Relaxed crystal structures

ZrTaP2 (P63/mmc), relaxed in r2SCAN:
{"group": "P6_3/mmc", "cell": {"a": 3.448, "c": 13.434}, "sites": [["Zr", "2a", 0, 0, 0], ["Ta", "2b", 0, 0, 0.25], ["P", "4f", "1/3", "2/3", 0.1325]]}

Ta4NbAs2P3 (P63/mmc), relaxed in r2SCAN:
{"group": "P6_3/mmc", "cell": {"a": 3.349, "c": 33.837}, "sites": [["Nb", "2a", 0, 0, 0], ["As", "4f", "1/3", "2/3", 0.0524], ["Ta", "4e", 0, 0, 0.1044], ["P", "4f", "1/3", "2/3", 0.1526], ["Ta", "4e", 0, 0, 0.2013], ["P", "2c", "1/3", "2/3", 0.25]]}

Ta4VAs4P (P63/mmc), relaxed in r2SCAN:
{"group": "P6_3/mmc", "cell": {"a": 3.409, "c": 33.51}, "sites": [["V", "2a", 0, 0, 0], ["As", "4f", "1/3", "2/3", 0.0478], ["Ta", "4e", 0, 0, 0.0982], ["As", "4f", "1/3", "2/3", 0.15], ["Ta", "4e", 0, 0, 0.2019], ["P", "2c", "1/3", "2/3", 0.25]]}

Ta4VAs3P2 (P63/mmc), relaxed in r2SCAN:
{"group": "P6_3/mmc", "cell": {"a": 3.385, "c": 33.286}, "sites": [["V", "2a", 0, 0, 0], ["As", "4f", "1/3", "2/3", 0.0483], ["Ta", "4e", 0, 0, 0.0999], ["P", "4f", "1/3", "2/3", 0.1489], ["Ta", "4e", 0, 0, 0.1974], ["As", "2c", "1/3", "2/3", 0.25]]}

Ta2Nb3As2P3 (P63/mmc), relaxed in r2SCAN:
{"group": "P6_3/mmc", "cell": {"a": 3.356, "c": 33.882}, "sites": [["Nb", "2a", 0, 0, 0], ["As", "4f", "1/3", "2/3", 0.0523], ["Nb", "4e", 0, 0, 0.1043], ["P", "4f", "1/3", "2/3", 0.1528], ["Ta", "4e", 0, 0, 0.2014], ["P", "2c", "1/3", "2/3", 0.25]]}

TiTa4As3P2 (P63/mmc), no spin, relaxed in r2SCAN:
{"group": "P6_3/mmc", "cell": {"a": 3.379, "c": 33.694}, "sites": [["Ti", "2a", 0, 0, 0], ["As", "4f", "1/3", "2/3", 0.0499], ["Ta", "4e", 0, 0, 0.1018], ["P", "4f", "1/3", "2/3", 0.1499], ["Ta", "4e", 0, 0, 0.198], ["As", "2c", "1/3", "2/3", 0.25]]}

TiTa4As3P2 (P63/mmc), relaxed in r2SCAN:
{"group": "P6_3/mmc", "cell": {"a": 3.379, "c": 33.694}, "sites": [["Ti", "2a", 0, 0, 0], ["As", "4f", "1/3", "2/3", 0.0499], ["Ta", "4e", 0, 0, 0.1018], ["P", "4f", "1/3", "2/3", 0.1499], ["Ta", "4e", 0, 0, 0.198], ["As", "2c", "1/3", "2/3", 0.25]]}
